Relaxed structures from a DFT study of Si in place of Hf at the head-to-tail 90° domain wall on (011) in polar orthorhombic (Pca21) Hf0.5Zr0.5O2

They can include metastable forms and reference structures, such as a clean host or a free molecule. Learned potentials proposed many of the starting structures, and made any amorphous part.

The defect with the wall at one place (Hf43O176SiZr44), relaxed in r2SCAN+rVV10:
264
Lattice="7.1427 5.2514 0 0 10.5027 0 3.5713 -0.0123 39.4817" pbc="T T T"
O 1.472 3.381 0.307
O 1.471 8.633 0.31
O 4.934 3.712 0.772
O 1.538 6.074 0.783
O 4.937 8.963 0.778
O 1.542 11.326 0.787
Zr 6.751 13.185 0.85
Zr 3.214 2.481 0.917
Zr 3.216 7.735 0.913
Zr 6.752 7.934 0.852
O 5.074 6.339 0.98
O 5.073 11.591 0.979
O 6.835 9.686 2.183
O 6.833 14.937 2.18
O 3 4.101 2.494
O 3 9.353 2.495
Hf 4.888 5.055 2.62
O 7.178 7.083 2.632
Hf 4.889 10.306 2.621
O 7.177 12.335 2.63
O 3.204 6.697 2.731
O 3.204 11.947 2.734
Hf 1.36 5.407 2.756
Hf 1.359 10.656 2.759
O 4.987 8.583 3.885
O 4.987 13.835 3.884
Zr 3.036 2.769 4.417
O 1.194 3.812 4.357
O 5.412 5.953 4.364
Zr 3.037 8.02 4.416
O 1.193 9.063 4.357
O 5.413 11.204 4.364
O 1.447 1.183 4.616
O 1.448 6.434 4.614
Zr 6.694 7.713 4.562
Zr 6.694 12.964 4.561
O 3.207 4.524 5.691
O 3.206 9.775 5.691
O 3.689 7.162 6.147
O 6.51 9.308 6.144
O 3.69 12.413 6.148
O 6.509 14.559 6.143
Hf 1.23 5.081 6.211
Hf 1.23 10.332 6.212
Hf 4.902 5.411 6.342
Hf 4.902 10.662 6.342
O 6.771 6.655 6.405
O 6.771 11.906 6.405
O 1.398 3.341 7.447
O 1.398 8.593 7.447
O 4.724 3.844 7.94
O 1.869 5.954 7.93
O 4.724 9.095 7.94
O 1.869 11.205 7.93
Zr 6.565 8.034 8.013
Zr 6.565 13.286 8.013
Zr 3.101 2.475 8.125
Zr 3.101 7.726 8.124
O 4.978 6.456 8.206
O 4.978 11.707 8.206
O 6.751 4.522 9.317
O 6.751 9.773 9.317
O 2.927 4.065 9.719
O 7.249 7.16 9.724
O 2.927 9.316 9.719
O 7.249 12.411 9.724
Hf 4.763 5.106 9.799
Hf 4.763 10.357 9.799
Hf 1.325 5.41 9.925
Hf 1.325 10.661 9.925
O 3.158 6.677 9.981
O 3.158 11.928 9.981
O 4.93 3.385 11.069
O 4.93 8.637 11.069
O 1.214 3.827 11.527
O 5.333 6.019 11.508
O 1.214 9.078 11.527
O 5.333 11.271 11.508
Zr 2.997 2.751 11.617
Zr 2.997 8.002 11.617
Zr 6.666 7.775 11.688
Zr 6.666 13.027 11.688
O 1.386 1.175 11.79
O 1.386 6.427 11.79
O 3.182 4.435 13.116
O 3.182 9.686 13.116
O 6.535 4.133 13.197
O 6.535 9.384 13.198
O 3.563 1.834 13.346
O 3.563 7.085 13.347
Hf 8.317 10.373 13.415
Hf 8.317 15.624 13.415
Hf 4.917 5.411 13.515
O 6.651 6.747 13.5
Hf 4.917 10.662 13.514
O 6.651 11.998 13.5
O 1.378 3.424 14.701
O 1.378 8.676 14.7
Zr 3.243 2.731 15.243
O 5.059 3.76 15.168
O 8.446 6.118 15.18
Zr 3.243 7.983 15.242
O 5.058 9.012 15.168
O 8.443 11.368 15.18
Zr 6.776 7.779 15.309
Zr 6.778 13.028 15.31
O 4.916 6.387 15.373
O 4.917 11.638 15.372
O 3.155 4.483 16.571
O 3.155 9.735 16.572
O 6.992 4.144 16.889
O 6.989 9.397 16.888
O 2.807 1.882 17.023
Hf 5.101 5.098 17.012
O 2.803 7.134 17.021
Hf 5.1 10.353 17.013
O 6.783 6.741 17.127
O 6.781 11.991 17.128
Hf 8.629 5.453 17.151
Hf 8.629 10.703 17.154
O 4.998 3.376 18.277
O 4.998 8.629 18.273
O 4.563 5.996 18.752
Zr 6.949 8.07 18.808
O 8.79 9.113 18.75
O 4.567 11.25 18.758
Zr 6.949 13.318 18.812
O 8.796 14.362 18.752
Zr 3.288 2.509 18.957
O 8.538 6.482 19.009
Zr 3.291 7.755 18.952
O 8.534 11.732 19.01
O 6.777 4.577 20.072
O 6.772 9.827 20.08
O 3.469 4.101 20.532
O 6.281 7.209 20.534
O 3.479 9.348 20.54
O 6.289 12.463 20.545
Hf 8.756 5.12 20.599
Hf 8.748 10.379 20.612
Hf 5.075 5.452 20.727
Hf 5.079 10.716 20.732
O 3.21 1.448 20.802
O 3.203 6.699 20.797
O 8.572 8.627 21.818
O 8.576 13.88 21.833
O 5.262 3.896 22.32
O 8.098 5.994 22.314
O 5.268 9.144 22.337
O 8.095 11.249 22.337
Zr 3.411 2.84 22.411
Zr 3.414 8.083 22.401
Zr 6.876 7.757 22.506
Zr 6.871 13.017 22.532
O 4.993 6.504 22.588
O 5 11.755 22.605
O 3.211 4.613 23.626
O 3.209 9.831 23.667
O 2.692 1.973 24.115
O 7.049 4.11 24.099
O 2.735 7.212 24.132
O 7.09 9.34 24.133
Hf 5.204 5.146 24.175
Hf 5.221 10.376 24.169
Hf 8.64 5.467 24.297
Hf 8.662 10.73 24.336
O 6.784 6.708 24.363
O 6.81 11.959 24.405
O 4.996 3.346 25.295
O 5.013 8.629 25.395
O 8.927 9.161 25.928
O 4.534 11.236 25.857
O 8.744 14.403 25.934
O 4.582 5.952 25.959
Zr 7.025 8.096 25.971
Zr 6.915 13.35 26.017
Zr 3.349 2.514 26.088
Zr 3.294 7.791 26.088
O 8.553 6.506 26.165
O 8.6 11.751 26.215
O 6.832 9.79 27.24
O 6.515 4.652 27.3
Si 5.089 5.621 27.639
O 6.161 7.126 27.553
O 3.775 4.245 27.739
Hf 8.722 5.141 27.734
O 3.433 9.352 27.653
O 6.239 12.413 27.66
Hf 8.937 10.36 27.763
Hf 5.086 10.611 27.811
O 3.242 1.431 27.892
O 3.376 6.696 27.894
O 8.597 8.555 28.823
O 8.523 13.842 28.874
O 5.215 6.029 29.393
O 8.232 11.22 29.448
O 8.209 5.982 29.464
Zr 3.293 8.018 29.521
O 5.187 8.885 29.474
Zr 3.388 2.701 29.554
Zr 6.853 7.628 29.555
O 5.041 11.482 29.667
Zr 6.852 12.89 29.652
O 5.2 3.482 29.783
O 3.184 4.489 30.776
O 3.189 9.745 30.78
O 7.111 4.008 31.234
Hf 5.199 5.002 31.223
O 2.827 7.085 31.236
O 7.084 9.242 31.165
O 9.905 7.112 31.275
Hf 5.205 10.252 31.306
O 6.74 6.621 31.437
Hf 8.658 10.609 31.449
Hf 8.654 5.38 31.463
O 6.798 11.843 31.507
O 5.037 8.545 32.541
O 5.053 3.322 32.605
O 4.57 5.897 33.011
O 8.841 9.041 33.023
O 4.561 11.152 33.016
O 8.87 14.296 33.036
Zr 6.999 7.973 33.086
Zr 7.015 13.247 33.109
Zr 3.348 2.437 33.229
Zr 3.35 7.654 33.235
O 8.562 6.407 33.3
O 8.611 11.662 33.29
O 6.843 4.463 34.433
O 6.819 9.718 34.381
O 3.487 4.013 34.82
O 6.315 7.11 34.803
O 3.515 9.253 34.817
O 6.338 12.347 34.813
Hf 8.822 5.045 34.897
Hf 8.799 10.302 34.891
Hf 5.106 5.346 34.988
Hf 5.109 10.606 35.01
O 3.27 1.369 35.065
O 3.267 6.614 35.079
O 8.631 8.58 36.156
O 8.65 13.829 36.166
O 5.207 3.76 36.613
O 8.246 5.965 36.6
O 5.223 9.021 36.619
O 8.227 11.208 36.599
Zr 3.424 2.693 36.71
Zr 3.44 7.943 36.712
Zr 6.902 7.711 36.776
Zr 6.903 12.973 36.776
O 5.047 6.363 36.867
O 5.038 11.619 36.875
O 10.381 9.626 38.2
O 10.387 14.879 38.203
O 7.03 4.077 38.281
O 7.032 9.321 38.296
O 10.005 7.024 38.439
O 10.008 12.273 38.435
Hf 5.247 5.064 38.498
Hf 5.251 10.317 38.504
Hf 8.651 5.35 38.606
O 6.912 6.684 38.589
Hf 8.648 10.602 38.605
O 6.912 11.94 38.589

The defect with the wall at one place (Hf43O176SiZr44), relaxed in r2SCAN+rVV10:
264
Lattice="7.1427 5.2514 0 0 10.5027 0 3.5713 -0.0123 39.4817" pbc="T T T"
O 1.446 3.429 0.324
O 1.446 8.681 0.325
O 4.909 3.764 0.793
O 1.519 6.123 0.804
O 4.909 9.016 0.792
O 1.523 11.373 0.805
Zr 3.19 2.53 0.935
Zr 3.191 7.784 0.933
Zr 6.725 7.987 0.866
Zr 6.725 13.237 0.867
O 5.051 6.391 0.997
O 5.051 11.642 0.997
O 6.812 9.739 2.196
O 6.812 14.99 2.196
O 2.976 4.149 2.513
O 2.978 9.402 2.512
Hf 4.866 5.103 2.636
O 7.164 7.139 2.646
Hf 4.867 10.358 2.638
O 7.16 12.389 2.648
Hf 1.338 5.458 2.776
O 3.184 6.746 2.751
Hf 1.339 10.708 2.778
O 3.186 11.996 2.752
O 4.97 8.633 3.898
O 4.969 13.883 3.901
Zr 3.018 2.82 4.437
O 1.172 3.864 4.376
O 5.404 6.001 4.376
Zr 3.018 8.074 4.432
O 1.177 9.117 4.374
O 5.4 11.254 4.383
O 1.433 1.234 4.634
O 1.429 6.487 4.634
Zr 6.676 7.76 4.577
Zr 6.679 13.017 4.582
O 3.19 4.581 5.696
O 3.195 9.832 5.704
Hf 1.211 5.125 6.223
O 3.686 7.214 6.159
O 6.488 9.353 6.165
Hf 1.219 10.384 6.237
O 3.678 12.468 6.169
O 6.498 14.608 6.157
Hf 4.892 5.457 6.352
O 6.764 6.704 6.421
Hf 4.888 10.721 6.356
O 6.758 11.956 6.426
O 1.395 8.632 7.442
O 1.392 3.382 7.458
O 4.705 3.902 7.945
O 1.87 5.998 7.938
Zr 6.553 8.088 8.025
O 4.7 9.149 7.962
O 1.872 11.254 7.961
Zr 6.556 13.348 8.036
Zr 3.091 7.762 8.131
Zr 3.096 2.52 8.157
O 4.974 6.509 8.212
O 4.967 11.76 8.23
O 6.757 4.618 9.25
O 6.758 9.836 9.292
O 2.919 4.115 9.724
O 7.276 12.481 9.739
Hf 4.763 5.152 9.8
O 7.232 7.218 9.756
O 2.877 9.346 9.757
Hf 4.745 10.381 9.794
Hf 1.327 5.472 9.921
O 3.183 6.714 9.988
Hf 1.305 10.735 9.961
O 3.158 11.964 10.029
O 4.972 3.352 10.92
O 4.954 8.636 11.022
O 5.433 11.242 11.482
Zr 3.053 2.853 11.642
O 1.223 3.905 11.559
O 5.386 5.959 11.583
Zr 2.942 8.101 11.596
O 8.182 14.418 11.553
Zr 6.674 7.798 11.712
Zr 6.619 13.022 11.712
O 1.368 1.254 11.838
O 1.415 6.512 11.789
O 3.453 4.657 12.925
O 3.135 9.796 12.865
O 3.804 7.131 13.179
O 3.727 1.916 13.285
Si 4.879 5.626 13.264
O 6.535 9.359 13.277
O 6.192 4.253 13.364
Hf 1.245 5.147 13.359
Hf 8.173 5.116 13.387
Hf 4.881 10.617 13.435
O 6.593 6.704 13.517
O 6.724 11.942 13.517
O 1.369 8.563 14.448
O 1.444 3.346 14.5
O 4.755 6.038 15.018
O 1.732 0.726 15.072
O 1.758 5.989 15.088
Zr 6.673 8.024 15.145
O 4.78 8.892 15.098
Zr 3.114 7.635 15.18
Zr 6.578 13.211 15.179
Zr 3.114 2.394 15.277
O 4.925 11.49 15.291
O 4.766 3.49 15.407
O 6.781 4.496 16.402
O 6.778 9.751 16.405
Hf 4.768 5.009 16.848
O 2.884 9.248 16.79
O 2.856 4.016 16.859
O 7.14 7.092 16.861
Hf 4.762 10.258 16.93
O 7.204 12.371 16.899
O 3.169 1.347 17.131
Hf 8.452 5.365 17.074
O 3.227 6.628 17.061
Hf 8.456 10.638 17.087
O 4.913 3.328 18.23
O 4.93 8.552 18.166
O 5.397 5.904 18.635
O 5.406 11.159 18.64
O 8.268 14.299 18.648
Zr 2.951 2.752 18.733
Zr 2.968 7.98 18.71
O 8.24 9.052 18.66
O 8.499 6.418 18.914
Zr 6.617 7.661 18.859
O 8.547 11.665 18.924
Zr 6.619 12.947 18.852
O 3.148 9.725 20.005
O 3.124 4.47 20.057
O 3.629 1.851 20.437
O 6.48 4.019 20.444
O 3.651 7.117 20.427
O 6.452 9.26 20.442
Hf 8.31 5.057 20.515
Hf 8.288 10.303 20.521
Hf 4.861 5.353 20.612
Hf 4.858 10.613 20.634
O 6.699 6.621 20.703
O 6.696 11.878 20.688
O 8.46 8.585 21.79
O 8.478 13.838 21.78
O 4.76 3.767 22.238
O 8.882 5.964 22.224
O 4.744 9.028 22.243
O 8.863 11.223 22.224
Zr 6.527 7.95 22.336
Zr 6.543 13.203 22.334
Zr 3.063 2.477 22.4
Zr 3.065 7.718 22.4
O 4.92 6.37 22.491
O 4.929 11.626 22.499
O 6.729 4.381 23.825
O 6.722 9.634 23.828
O 2.937 4.084 23.905
O 2.935 9.328 23.92
Hf 4.72 5.07 24.122
O 7.101 7.028 24.06
Hf 4.715 10.323 24.128
O 7.105 12.283 24.063
O 3.054 1.444 24.212
Hf 8.462 5.358 24.229
O 3.054 6.691 24.213
Hf 8.459 10.608 24.23
O 4.924 3.375 25.413
O 4.924 8.627 25.416
O 4.857 6.068 25.889
O 8.604 8.957 25.878
O 4.853 11.32 25.893
O 8.601 14.208 25.885
Zr 3.181 2.475 26.023
Zr 3.179 7.729 26.018
Zr 6.787 7.928 25.956
Zr 6.786 13.179 25.958
O 8.465 6.333 26.085
O 8.464 11.584 26.086
O 6.703 4.428 27.288
O 6.705 9.68 27.286
O 3.396 4.095 27.6
O 3.396 9.347 27.601
Hf 8.649 5.048 27.727
O 6.361 7.078 27.736
Hf 8.649 10.3 27.726
O 6.36 12.329 27.737
O 3.191 1.439 27.839
O 3.192 6.691 27.837
Hf 5.035 5.401 27.862
Hf 5.036 10.65 27.864
O 8.551 8.577 28.99
O 8.551 13.828 28.991
Zr 3.359 2.763 29.523
O 5.202 3.805 29.463
O 8.125 5.947 29.47
Zr 3.359 8.014 29.522
O 5.202 9.056 29.463
O 8.126 11.198 29.47
O 4.948 6.428 29.72
Zr 6.844 7.706 29.667
O 4.948 11.679 29.721
Zr 6.844 12.958 29.668
O 3.189 4.518 30.797
O 3.189 9.769 30.797
O 7.029 4.05 31.249
O 7.029 9.301 31.249
Hf 5.166 5.074 31.317
O 9.848 7.155 31.254
Hf 5.166 10.325 31.317
O 9.849 12.406 31.253
Hf 8.636 5.404 31.448
Hf 8.636 10.656 31.448
O 6.767 6.648 31.511
O 6.768 11.9 31.511
O 4.997 3.334 32.552
O 4.997 8.586 32.553
O 4.527 5.947 33.036
O 8.814 9.088 33.046
O 4.527 11.198 33.036
O 8.814 14.339 33.046
Zr 6.973 8.027 33.119
Zr 6.973 13.279 33.119
Zr 3.294 2.468 33.231
Zr 3.294 7.719 33.231
O 8.56 6.449 33.312
O 8.56 11.7 33.312
O 6.787 4.515 34.422
O 6.787 9.767 34.422
O 3.469 4.057 34.825
O 6.289 7.152 34.83
O 3.469 9.309 34.825
O 6.289 12.404 34.83
Hf 8.775 5.099 34.905
Hf 8.775 10.35 34.905
Hf 5.07 5.403 35.031
Hf 5.07 10.654 35.031
O 3.237 1.418 35.087
O 3.237 6.669 35.087
O 8.608 8.629 36.175
O 8.608 13.88 36.175
O 5.182 3.819 36.633
O 8.205 6.011 36.614
O 5.182 9.071 36.633
O 8.204 11.262 36.614
Zr 3.399 2.744 36.723
Zr 3.399 7.996 36.723
Zr 6.872 7.768 36.794
Zr 6.873 13.019 36.794
O 5.01 6.42 36.896
O 5.009 11.671 36.896
O 10.356 9.679 38.221
O 10.356 14.931 38.221
O 7.004 4.125 38.303
O 7.003 9.376 38.304
Hf 5.222 5.113 38.521
O 9.975 7.077 38.452
Hf 5.221 10.365 38.522
O 9.974 12.329 38.452
Hf 8.622 5.403 38.621
O 6.887 6.738 38.607
Hf 8.622 10.655 38.62
O 6.887 11.99 38.606

The defect with the wall at one place (Hf43O176SiZr44), relaxed in r2SCAN+rVV10:
264
Lattice="7.1427 5.2514 0 0 10.5027 0 3.5713 -0.0123 39.4817" pbc="T T T"
O 1.445 3.408 0.311
O 1.445 8.659 0.311
O 4.91 3.734 0.78
O 1.508 6.101 0.786
O 4.91 8.986 0.78
O 1.509 11.353 0.786
Zr 3.19 2.508 0.913
Zr 3.19 7.76 0.913
Zr 6.726 7.956 0.85
Zr 6.726 13.207 0.85
O 5.051 6.361 0.979
O 5.05 11.612 0.979
O 6.811 9.707 2.184
O 6.811 14.958 2.184
O 2.976 4.124 2.497
O 2.976 9.375 2.498
Hf 4.866 5.075 2.619
O 7.153 7.105 2.633
Hf 4.866 10.327 2.619
O 7.153 12.357 2.633
O 3.181 6.719 2.731
O 3.181 11.971 2.731
Hf 1.336 5.428 2.756
Hf 1.336 10.68 2.756
O 4.965 8.602 3.885
O 4.965 13.854 3.885
Zr 3.015 2.789 4.415
O 1.171 3.831 4.36
O 5.393 5.971 4.365
Zr 3.015 8.041 4.415
O 1.171 9.082 4.36
O 5.393 11.222 4.365
O 1.428 1.201 4.616
O 1.428 6.452 4.616
Zr 6.672 7.73 4.561
Zr 6.672 12.981 4.562
O 3.188 4.545 5.689
O 3.188 9.796 5.688
O 3.676 7.181 6.148
O 6.486 9.32 6.145
O 3.676 12.433 6.148
O 6.487 14.571 6.145
Hf 1.209 5.093 6.209
Hf 1.209 10.345 6.209
Hf 4.885 5.428 6.339
Hf 4.884 10.681 6.34
O 6.755 6.669 6.407
O 6.756 11.92 6.406
O 1.386 3.348 7.435
O 1.387 8.598 7.435
O 4.696 3.862 7.944
O 1.863 5.963 7.932
O 4.694 9.115 7.944
O 1.865 11.214 7.931
Zr 6.546 8.055 8.011
Zr 6.548 13.305 8.012
Zr 3.086 2.481 8.123
Zr 3.086 7.731 8.121
O 4.964 6.473 8.207
O 4.964 11.724 8.207
O 6.743 4.566 9.253
O 6.743 9.818 9.256
O 2.895 4.067 9.728
O 7.252 7.194 9.724
O 2.89 9.318 9.73
O 7.249 12.444 9.729
Hf 4.752 5.107 9.79
Hf 4.751 10.359 9.792
Hf 1.304 5.435 9.916
Hf 1.302 10.69 9.915
O 3.164 6.673 9.989
O 3.165 11.927 9.989
O 4.945 3.357 11.009
O 4.942 8.606 11.004
O 1.114 3.868 11.519
O 5.425 5.969 11.507
O 1.104 9.123 11.526
O 5.413 11.223 11.512
Zr 2.963 2.804 11.591
Zr 2.956 8.06 11.581
Zr 6.642 7.741 11.702
Zr 6.637 12.987 11.706
O 1.381 1.226 11.786
O 1.376 6.48 11.79
O 3.156 4.561 12.859
O 3.146 9.802 12.869
O 3.661 1.943 13.309
O 6.452 4.07 13.317
O 3.673 7.199 13.293
O 6.455 9.327 13.294
Hf 8.302 10.364 13.366
Hf 8.298 15.62 13.367
Hf 4.866 5.438 13.496
Hf 4.857 10.685 13.51
O 6.724 6.687 13.561
O 6.705 11.935 13.572
O 1.348 3.399 14.636
O 8.466 13.902 14.663
O 1.805 0.757 15.074
O 4.705 3.854 15.126
O 1.781 6.02 15.067
O 4.711 9.136 15.106
Zr 6.515 8.053 15.182
Zr 6.513 13.276 15.19
Zr 3.054 2.501 15.29
Zr 3.076 7.787 15.253
O 4.95 6.448 15.355
O 4.921 11.713 15.375
O 6.695 9.776 16.555
O 6.705 4.441 16.676
O 7.17 7.13 16.848
O 2.935 9.372 16.817
O 2.894 4.07 16.896
O 7.09 12.357 16.928
Hf 4.703 5.11 16.979
O 3.12 6.715 17.038
Hf 4.713 10.414 17.025
Hf 8.445 10.655 17.038
O 3.117 1.461 17.137
Hf 8.45 5.403 17.056
O 4.934 8.685 18.17
O 4.888 3.449 18.377
O 5.08 6.141 18.668
Zr 3.148 7.847 18.791
Zr 6.655 7.807 18.828
O 8.337 9.021 18.781
O 8.61 11.595 18.84
Zr 6.783 13.227 18.829
O 8.591 14.279 18.776
Zr 3.003 2.676 18.872
O 8.365 6.347 18.865
O 4.912 11.349 18.984
O 6.68 4.347 20.273
O 6.327 9.64 20.315
O 3.182 4.305 20.389
O 3.541 9.631 20.434
Si 4.945 10.562 20.491
O 6.901 12.169 20.492
O 2.902 1.652 20.605
Hf 8.643 5.183 20.601
O 3.412 6.946 20.559
O 6.46 6.958 20.623
Hf 8.275 10.427 20.554
Hf 4.954 5.361 20.654
O 8.585 13.953 21.81
O 8.381 8.74 21.879
O 5.02 11.339 22
O 5.049 3.596 22.237
Zr 3.135 2.779 22.315
O 8.395 11.37 22.341
O 8.218 6.047 22.369
Zr 3.251 7.917 22.408
Zr 6.83 12.991 22.358
O 4.919 6.226 22.512
Zr 6.75 7.671 22.543
O 5.07 8.768 22.556
O 3.13 4.461 23.69
O 3.118 9.722 23.672
O 6.981 4.05 24.007
Hf 5.075 10.293 24.033
O 2.851 1.809 24.065
O 6.978 9.332 24.098
Hf 5.094 5.019 24.17
O 2.76 7.094 24.173
O 6.638 11.923 24.171
Hf 8.59 5.374 24.301
Hf 8.592 10.641 24.283
O 6.708 6.636 24.366
O 4.968 3.316 25.402
O 4.964 8.616 25.433
O 4.509 5.928 25.884
O 8.791 9.044 25.881
O 4.543 11.177 25.854
Zr 6.91 13.235 25.91
O 8.763 14.292 25.874
Zr 6.921 8.037 25.958
Zr 3.276 2.416 26.064
O 8.549 6.423 26.119
Zr 3.278 7.705 26.082
O 8.462 11.661 26.119
O 6.745 4.507 27.172
O 6.764 9.759 27.238
O 3.46 4.018 27.663
Hf 8.72 5.054 27.724
O 6.26 7.133 27.665
O 3.437 9.284 27.671
Hf 8.743 10.303 27.728
O 6.246 12.401 27.654
Hf 5.046 10.639 27.827
O 3.184 1.376 27.918
Hf 5.052 5.383 27.854
O 3.172 6.627 27.918
O 8.541 13.813 28.947
O 8.555 8.558 28.951
O 8.069 5.921 29.443
O 8.083 11.177 29.446
Zr 3.396 2.758 29.521
O 5.248 3.822 29.456
Zr 3.384 8.013 29.527
O 5.234 9.066 29.457
Zr 6.848 7.695 29.637
Zr 6.848 12.935 29.633
O 4.968 6.429 29.719
O 4.975 11.676 29.711
O 3.197 4.52 30.77
O 3.191 9.772 30.773
O 7.043 4.025 31.243
O 9.833 7.147 31.237
O 7.042 9.278 31.238
O 9.831 12.401 31.242
Hf 5.187 5.067 31.303
Hf 5.184 10.317 31.298
Hf 8.633 5.394 31.431
Hf 8.636 10.644 31.43
O 6.773 6.635 31.501
O 6.772 11.883 31.502
O 4.997 3.318 32.527
O 4.997 8.57 32.528
O 4.526 5.932 33.022
O 8.822 9.077 33.031
O 4.525 11.182 33.02
O 8.822 14.329 33.034
Zr 6.978 8.013 33.102
Zr 6.98 13.263 33.1
Zr 3.297 2.45 33.213
Zr 3.297 7.703 33.217
O 8.561 6.435 33.3
O 8.561 11.686 33.301
O 6.788 4.5 34.403
O 6.789 9.752 34.403
O 3.473 4.037 34.811
O 6.286 7.139 34.814
O 3.473 9.288 34.813
O 6.286 12.39 34.814
Hf 8.779 5.08 34.887
Hf 8.78 10.331 34.887
Hf 5.072 5.386 35.014
Hf 5.072 10.639 35.012
O 3.236 1.398 35.072
O 3.237 6.65 35.074
O 8.608 8.609 36.159
O 8.609 13.861 36.159
O 5.186 3.801 36.62
O 8.199 5.989 36.598
O 5.186 9.053 36.62
O 8.199 11.24 36.598
Zr 3.401 2.725 36.705
Zr 3.402 7.978 36.706
Zr 6.874 7.746 36.778
Zr 6.874 12.997 36.777
O 5.009 6.401 36.882
O 5.009 11.652 36.881
O 10.357 9.659 38.203
O 10.357 14.91 38.203
O 7.004 4.097 38.295
O 7.004 9.349 38.295
O 9.969 7.058 38.433
O 9.969 12.309 38.434
Hf 5.223 5.091 38.503
Hf 5.223 10.342 38.503
Hf 8.622 5.379 38.601
O 6.884 6.712 38.591
Hf 8.622 10.63 38.601
O 6.883 11.963 38.591
